Relaxed structures from a DFT study of Zn(C2H5) adsorbed on Ir(111)

They can include metastable forms and reference structures, such as a clean host or a free molecule. Learned potentials proposed many of the starting structures, and made any amorphous part.

A slab (C2H5Ir96Zn), relaxed in rev-vdW-DF2 with the first 64 atoms held:
104
Lattice="10.9144 0 0 -5.4572 9.4522 0 0 0 30" pbc="T T F"
Ir 1.364 0.788 6
Ir 4.093 0.788 6
Ir 6.822 0.788 6
Ir 9.55 0.788 6
Ir 0 3.151 6
Ir 2.729 3.151 6
Ir 5.457 3.151 6
Ir 8.186 3.151 6
Ir -1.364 5.514 6
Ir 1.364 5.514 6
Ir 4.093 5.514 6
Ir 6.822 5.514 6
Ir -2.729 7.877 6
Ir 0 7.877 6
Ir 2.729 7.877 6
Ir 5.457 7.877 6
Ir 0 0 8.228
Ir 2.729 0 8.228
Ir 5.457 0 8.228
Ir 8.186 0 8.228
Ir -1.364 2.363 8.228
Ir 1.364 2.363 8.228
Ir 4.093 2.363 8.228
Ir 6.822 2.363 8.228
Ir -2.729 4.726 8.228
Ir 0 4.726 8.228
Ir 2.729 4.726 8.228
Ir 5.457 4.726 8.228
Ir -4.093 7.089 8.228
Ir -1.364 7.089 8.228
Ir 1.364 7.089 8.228
Ir 4.093 7.089 8.228
Ir 0 1.575 10.456
Ir 2.729 1.575 10.456
Ir 5.457 1.575 10.456
Ir 8.186 1.575 10.456
Ir -1.364 3.938 10.456
Ir 1.364 3.938 10.456
Ir 4.093 3.938 10.456
Ir 6.822 3.938 10.456
Ir -2.729 6.301 10.456
Ir 0 6.301 10.456
Ir 2.729 6.301 10.456
Ir 5.457 6.301 10.456
Ir -4.093 8.665 10.456
Ir -1.364 8.665 10.456
Ir 1.364 8.665 10.456
Ir 4.093 8.665 10.456
Ir 1.364 0.788 12.684
Ir 4.093 0.788 12.684
Ir 6.822 0.788 12.684
Ir 9.55 0.788 12.684
Ir 0 3.151 12.684
Ir 2.729 3.151 12.684
Ir 5.457 3.151 12.684
Ir 8.186 3.151 12.684
Ir -1.364 5.514 12.684
Ir 1.364 5.514 12.684
Ir 4.093 5.514 12.684
Ir 6.822 5.514 12.684
Ir -2.729 7.877 12.684
Ir 0 7.877 12.684
Ir 2.729 7.877 12.684
Ir 5.457 7.877 12.684
Ir 0.004 0.001 14.905
Ir 8.19 -0.001 14.905
Ir -1.355 2.364 14.902
Ir 1.366 2.362 14.9
Ir 4.098 2.361 14.901
Ir 6.828 2.362 14.901
Ir -2.72 4.725 14.902
Ir 0.003 4.722 14.916
Ir 2.729 4.724 14.902
Ir 5.463 4.723 14.905
Ir -4.088 7.086 14.907
Ir -1.36 7.083 14.901
Ir 1.368 7.08 14.903
Ir 4.096 7.086 14.903
Ir -2.724 9.45 14.904
Ir 0.005 9.449 14.9
Ir 0.014 1.558 17.085
Ir 2.744 1.566 17.085
Ir 5.471 1.568 17.083
Ir 8.197 1.567 17.086
Ir -1.376 3.919 17.114
Ir 1.407 3.914 17.1
Ir 4.108 3.931 17.085
Ir 6.834 3.929 17.085
Ir -2.726 6.301 17.084
Ir 0.011 6.327 17.098
Ir 2.749 6.298 17.084
Ir 5.468 6.294 17.086
Ir -4.08 8.658 17.086
Ir -1.351 8.661 17.084
Ir 1.378 8.66 17.086
Ir 4.105 8.657 17.085
Zn -0.029 4.686 19.213
H 2.554 5.42 20.722
H 1.528 6.866 20.746
C 0.438 5 21.103
C 1.68 5.879 21.209
H 0.587 4.008 21.555
H -0.445 5.463 21.57
H 1.95 6.053 22.266

A slab (C2H5Ir96Zn), relaxed in rev-vdW-DF2 with the first 64 atoms held:
104
Lattice="10.9144 0 0 -5.4572 9.4522 0 0 0 30" pbc="T T F"
Ir 1.364 0.788 6
Ir 4.093 0.788 6
Ir 6.822 0.788 6
Ir 9.55 0.788 6
Ir 0 3.151 6
Ir 2.729 3.151 6
Ir 5.457 3.151 6
Ir 8.186 3.151 6
Ir -1.364 5.514 6
Ir 1.364 5.514 6
Ir 4.093 5.514 6
Ir 6.822 5.514 6
Ir -2.729 7.877 6
Ir 0 7.877 6
Ir 2.729 7.877 6
Ir 5.457 7.877 6
Ir 0 0 8.228
Ir 2.729 0 8.228
Ir 5.457 0 8.228
Ir 8.186 0 8.228
Ir -1.364 2.363 8.228
Ir 1.364 2.363 8.228
Ir 4.093 2.363 8.228
Ir 6.822 2.363 8.228
Ir -2.729 4.726 8.228
Ir 0 4.726 8.228
Ir 2.729 4.726 8.228
Ir 5.457 4.726 8.228
Ir -4.093 7.089 8.228
Ir -1.364 7.089 8.228
Ir 1.364 7.089 8.228
Ir 4.093 7.089 8.228
Ir 0 1.575 10.456
Ir 2.729 1.575 10.456
Ir 5.457 1.575 10.456
Ir 8.186 1.575 10.456
Ir -1.364 3.938 10.456
Ir 1.364 3.938 10.456
Ir 4.093 3.938 10.456
Ir 6.822 3.938 10.456
Ir -2.729 6.301 10.456
Ir 0 6.301 10.456
Ir 2.729 6.301 10.456
Ir 5.457 6.301 10.456
Ir -4.093 8.665 10.456
Ir -1.364 8.665 10.456
Ir 1.364 8.665 10.456
Ir 4.093 8.665 10.456
Ir 1.364 0.788 12.684
Ir 4.093 0.788 12.684
Ir 6.822 0.788 12.684
Ir 9.55 0.788 12.684
Ir 0 3.151 12.684
Ir 2.729 3.151 12.684
Ir 5.457 3.151 12.684
Ir 8.186 3.151 12.684
Ir -1.364 5.514 12.684
Ir 1.364 5.514 12.684
Ir 4.093 5.514 12.684
Ir 6.822 5.514 12.684
Ir -2.729 7.877 12.684
Ir 0 7.877 12.684
Ir 2.729 7.877 12.684
Ir 5.457 7.877 12.684
Ir 2.733 -0.001 14.905
Ir 5.461 -0.001 14.904
Ir -1.36 2.361 14.901
Ir 1.371 2.364 14.904
Ir 4.098 2.362 14.896
Ir 6.824 2.363 14.903
Ir -2.727 4.724 14.905
Ir 0.008 4.724 14.905
Ir 2.739 4.724 14.909
Ir 5.457 4.724 14.908
Ir -4.09 7.085 14.898
Ir -1.361 7.088 14.903
Ir 1.368 7.087 14.899
Ir 4.098 7.082 14.907
Ir -5.454 9.447 14.903
Ir 2.734 9.447 14.904
Ir 0.013 1.568 17.084
Ir 2.74 1.569 17.083
Ir 5.471 1.568 17.083
Ir 8.199 1.568 17.084
Ir -1.351 3.931 17.084
Ir 1.368 3.927 17.089
Ir 4.106 3.915 17.113
Ir 6.843 3.926 17.09
Ir -2.713 6.295 17.083
Ir 0.008 6.296 17.084
Ir 2.719 6.308 17.099
Ir 5.491 6.306 17.098
Ir -4.079 8.66 17.084
Ir -1.353 8.659 17.085
Ir 1.375 8.661 17.084
Ir 4.106 8.667 17.088
Zn 4.096 5.468 19.221
H 5.187 7.889 20.789
H 3.42 8.028 20.8
C 4.151 5.987 21.12
C 4.271 7.502 21.26
H 5.007 5.458 21.565
H 3.229 5.597 21.577
H 4.301 7.799 22.323

A slab (C2H5Ir96Zn), relaxed in rev-vdW-DF2 with the first 64 atoms held:
104
Lattice="10.9144 0 0 -5.4572 9.4522 0 0 0 30" pbc="T T F"
Ir 1.364 0.788 6
Ir 4.093 0.788 6
Ir 6.822 0.788 6
Ir 9.55 0.788 6
Ir 0 3.151 6
Ir 2.729 3.151 6
Ir 5.457 3.151 6
Ir 8.186 3.151 6
Ir -1.364 5.514 6
Ir 1.364 5.514 6
Ir 4.093 5.514 6
Ir 6.822 5.514 6
Ir -2.729 7.877 6
Ir 0 7.877 6
Ir 2.729 7.877 6
Ir 5.457 7.877 6
Ir 0 0 8.228
Ir 2.729 0 8.228
Ir 5.457 0 8.228
Ir 8.186 0 8.228
Ir -1.364 2.363 8.228
Ir 1.364 2.363 8.228
Ir 4.093 2.363 8.228
Ir 6.822 2.363 8.228
Ir -2.729 4.726 8.228
Ir 0 4.726 8.228
Ir 2.729 4.726 8.228
Ir 5.457 4.726 8.228
Ir -4.093 7.089 8.228
Ir -1.364 7.089 8.228
Ir 1.364 7.089 8.228
Ir 4.093 7.089 8.228
Ir 0 1.575 10.456
Ir 2.729 1.575 10.456
Ir 5.457 1.575 10.456
Ir 8.186 1.575 10.456
Ir -1.364 3.938 10.456
Ir 1.364 3.938 10.456
Ir 4.093 3.938 10.456
Ir 6.822 3.938 10.456
Ir -2.729 6.301 10.456
Ir 0 6.301 10.456
Ir 2.729 6.301 10.456
Ir 5.457 6.301 10.456
Ir -4.093 8.665 10.456
Ir -1.364 8.665 10.456
Ir 1.364 8.665 10.456
Ir 4.093 8.665 10.456
Ir 1.364 0.788 12.684
Ir 4.093 0.788 12.684
Ir 6.822 0.788 12.684
Ir 9.55 0.788 12.684
Ir 0 3.151 12.684
Ir 2.729 3.151 12.684
Ir 5.457 3.151 12.684
Ir 8.186 3.151 12.684
Ir -1.364 5.514 12.684
Ir 1.364 5.514 12.684
Ir 4.093 5.514 12.684
Ir 6.822 5.514 12.684
Ir -2.729 7.877 12.684
Ir 0 7.877 12.684
Ir 2.729 7.877 12.684
Ir 5.457 7.877 12.684
Ir 0.01 0.001 14.902
Ir 2.73 -0.001 14.9
Ir -1.356 2.362 14.902
Ir 1.367 2.359 14.916
Ir 4.093 2.361 14.902
Ir 6.827 2.36 14.905
Ir -2.724 4.723 14.907
Ir 0.004 4.72 14.901
Ir 2.732 4.717 14.903
Ir 5.46 4.723 14.903
Ir -4.089 7.09 14.905
Ir -1.359 7.087 14.904
Ir 1.369 7.086 14.9
Ir 4.097 7.088 14.905
Ir 0.005 9.45 14.901
Ir 2.735 9.451 14.901
Ir -0.012 1.556 17.114
Ir 2.771 1.551 17.101
Ir 5.473 1.568 17.085
Ir 8.198 1.566 17.085
Ir -1.361 3.937 17.084
Ir 4.113 3.935 17.084
Ir 6.832 3.931 17.086
Ir 1.375 3.963 17.099
Ir -2.716 6.295 17.086
Ir 0.014 6.298 17.084
Ir 2.742 6.297 17.086
Ir 5.469 6.294 17.085
Ir -4.079 8.647 17.085
Ir -1.35 8.655 17.085
Ir 1.378 8.657 17.083
Ir 4.104 8.656 17.086
Zn 1.334 2.32 19.214
H 3.914 2.978 20.771
H 2.926 4.45 20.783
C 1.781 2.61 21.112
C 3.044 3.457 21.244
H 1.898 1.612 21.56
H 0.904 3.094 21.568
H 3.299 3.62 22.306

A slab (C2H5Ir96Zn), relaxed in rev-vdW-DF2 with the first 64 atoms held:
104
Lattice="10.9144 0 0 -5.4572 9.4522 0 0 0 30" pbc="T T F"
Ir 1.364 0.788 6
Ir 4.093 0.788 6
Ir 6.822 0.788 6
Ir 9.55 0.788 6
Ir 0 3.151 6
Ir 2.729 3.151 6
Ir 5.457 3.151 6
Ir 8.186 3.151 6
Ir -1.364 5.514 6
Ir 1.364 5.514 6
Ir 4.093 5.514 6
Ir 6.822 5.514 6
Ir -2.729 7.877 6
Ir 0 7.877 6
Ir 2.729 7.877 6
Ir 5.457 7.877 6
Ir 0 0 8.228
Ir 2.729 0 8.228
Ir 5.457 0 8.228
Ir 8.186 0 8.228
Ir -1.364 2.363 8.228
Ir 1.364 2.363 8.228
Ir 4.093 2.363 8.228
Ir 6.822 2.363 8.228
Ir -2.729 4.726 8.228
Ir 0 4.726 8.228
Ir 2.729 4.726 8.228
Ir 5.457 4.726 8.228
Ir -4.093 7.089 8.228
Ir -1.364 7.089 8.228
Ir 1.364 7.089 8.228
Ir 4.093 7.089 8.228
Ir 0 1.575 10.456
Ir 2.729 1.575 10.456
Ir 5.457 1.575 10.456
Ir 8.186 1.575 10.456
Ir -1.364 3.938 10.456
Ir 1.364 3.938 10.456
Ir 4.093 3.938 10.456
Ir 6.822 3.938 10.456
Ir -2.729 6.301 10.456
Ir 0 6.301 10.456
Ir 2.729 6.301 10.456
Ir 5.457 6.301 10.456
Ir -4.093 8.665 10.456
Ir -1.364 8.665 10.456
Ir 1.364 8.665 10.456
Ir 4.093 8.665 10.456
Ir 1.364 0.788 12.684
Ir 4.093 0.788 12.684
Ir 6.822 0.788 12.684
Ir 9.55 0.788 12.684
Ir 0 3.151 12.684
Ir 2.729 3.151 12.684
Ir 5.457 3.151 12.684
Ir 8.186 3.151 12.684
Ir -1.364 5.514 12.684
Ir 1.364 5.514 12.684
Ir 4.093 5.514 12.684
Ir 6.822 5.514 12.684
Ir -2.729 7.877 12.684
Ir 0 7.877 12.684
Ir 2.729 7.877 12.684
Ir 5.457 7.877 12.684
Ir 5.462 -0.001 14.905
Ir 8.19 -0.001 14.904
Ir -1.361 2.363 14.903
Ir 1.369 2.361 14.901
Ir 4.1 2.364 14.904
Ir 6.827 2.362 14.896
Ir 0.002 4.724 14.904
Ir 2.737 4.724 14.905
Ir 5.467 4.724 14.909
Ir 8.186 4.723 14.908
Ir -4.088 7.082 14.907
Ir -1.361 7.085 14.898
Ir 1.368 7.088 14.903
Ir 4.097 7.087 14.9
Ir -5.452 9.447 14.904
Ir -2.725 9.447 14.903
Ir 0.014 1.568 17.084
Ir 2.742 1.568 17.085
Ir 5.47 1.568 17.084
Ir 8.2 1.568 17.083
Ir -1.342 3.926 17.09
Ir 1.378 3.931 17.084
Ir 4.097 3.926 17.089
Ir 6.835 3.915 17.114
Ir -2.694 6.306 17.097
Ir 0.016 6.295 17.083
Ir 2.737 6.296 17.084
Ir 5.448 6.307 17.1
Ir -4.079 8.667 17.088
Ir -1.35 8.66 17.084
Ir 1.377 8.659 17.085
Ir 4.104 8.661 17.084
Zn 6.826 5.47 19.222
H -2.896 7.858 20.763
H 6.257 8.062 20.789
C 6.915 5.998 21.118
C -3.822 7.509 21.245
H 7.756 5.441 21.558
H 5.984 5.646 21.586
H -3.771 7.811 22.306

A slab (C2H5Ir96Zn), relaxed in rev-vdW-DF2 with the first 64 atoms held:
104
Lattice="10.9144 0 0 -5.4572 9.4522 0 0 0 30" pbc="T T F"
Ir 1.364 0.788 6
Ir 4.093 0.788 6
Ir 6.822 0.788 6
Ir 9.55 0.788 6
Ir 0 3.151 6
Ir 2.729 3.151 6
Ir 5.457 3.151 6
Ir 8.186 3.151 6
Ir -1.364 5.514 6
Ir 1.364 5.514 6
Ir 4.093 5.514 6
Ir 6.822 5.514 6
Ir -2.729 7.877 6
Ir 0 7.877 6
Ir 2.729 7.877 6
Ir 5.457 7.877 6
Ir 0 0 8.228
Ir 2.729 0 8.228
Ir 5.457 0 8.228
Ir 8.186 0 8.228
Ir -1.364 2.363 8.228
Ir 1.364 2.363 8.228
Ir 4.093 2.363 8.228
Ir 6.822 2.363 8.228
Ir -2.729 4.726 8.228
Ir 0 4.726 8.228
Ir 2.729 4.726 8.228
Ir 5.457 4.726 8.228
Ir -4.093 7.089 8.228
Ir -1.364 7.089 8.228
Ir 1.364 7.089 8.228
Ir 4.093 7.089 8.228
Ir 0 1.575 10.456
Ir 2.729 1.575 10.456
Ir 5.457 1.575 10.456
Ir 8.186 1.575 10.456
Ir -1.364 3.938 10.456
Ir 1.364 3.938 10.456
Ir 4.093 3.938 10.456
Ir 6.822 3.938 10.456
Ir -2.729 6.301 10.456
Ir 0 6.301 10.456
Ir 2.729 6.301 10.456
Ir 5.457 6.301 10.456
Ir -4.093 8.665 10.456
Ir -1.364 8.665 10.456
Ir 1.364 8.665 10.456
Ir 4.093 8.665 10.456
Ir 1.364 0.788 12.684
Ir 4.093 0.788 12.684
Ir 6.822 0.788 12.684
Ir 9.55 0.788 12.684
Ir 0 3.151 12.684
Ir 2.729 3.151 12.684
Ir 5.457 3.151 12.684
Ir 8.186 3.151 12.684
Ir -1.364 5.514 12.684
Ir 1.364 5.514 12.684
Ir 4.093 5.514 12.684
Ir 6.822 5.514 12.684
Ir -2.729 7.877 12.684
Ir 0 7.877 12.684
Ir 2.729 7.877 12.684
Ir 5.457 7.877 12.684
Ir 8.19 0.001 14.905
Ir -1.363 2.362 14.899
Ir 1.369 2.361 14.901
Ir 4.099 2.362 14.901
Ir 6.831 2.364 14.902
Ir -2.726 4.722 14.916
Ir 0 4.724 14.902
Ir 2.734 4.723 14.905
Ir 5.465 4.725 14.902
Ir -4.089 7.083 14.901
Ir -1.36 7.08 14.903
Ir 1.368 7.086 14.903
Ir 4.098 7.085 14.907
Ir -5.452 9.449 14.904
Ir -2.724 9.449 14.9
Ir 0.004 9.451 14.905
Ir 0.015 1.565 17.085
Ir 2.743 1.567 17.083
Ir 5.468 1.567 17.086
Ir 8.2 1.558 17.085
Ir -1.321 3.914 17.1
Ir 1.38 3.931 17.085
Ir 4.105 3.929 17.085
Ir 6.81 3.919 17.114
Ir -2.718 6.326 17.099
Ir 0.02 6.298 17.084
Ir 2.739 6.294 17.086
Ir 5.46 6.301 17.084
Ir -4.079 8.661 17.084
Ir -1.351 8.66 17.086
Ir 1.376 8.657 17.085
Ir 4.105 8.658 17.086
Zn 8.156 4.683 19.213
H -0.135 5.223 20.74
H -1.048 6.744 20.74
C -2.281 4.97 21.105
C -0.976 5.753 21.214
H -2.21 3.972 21.563
H -3.128 5.502 21.562
H -0.703 5.917 22.271
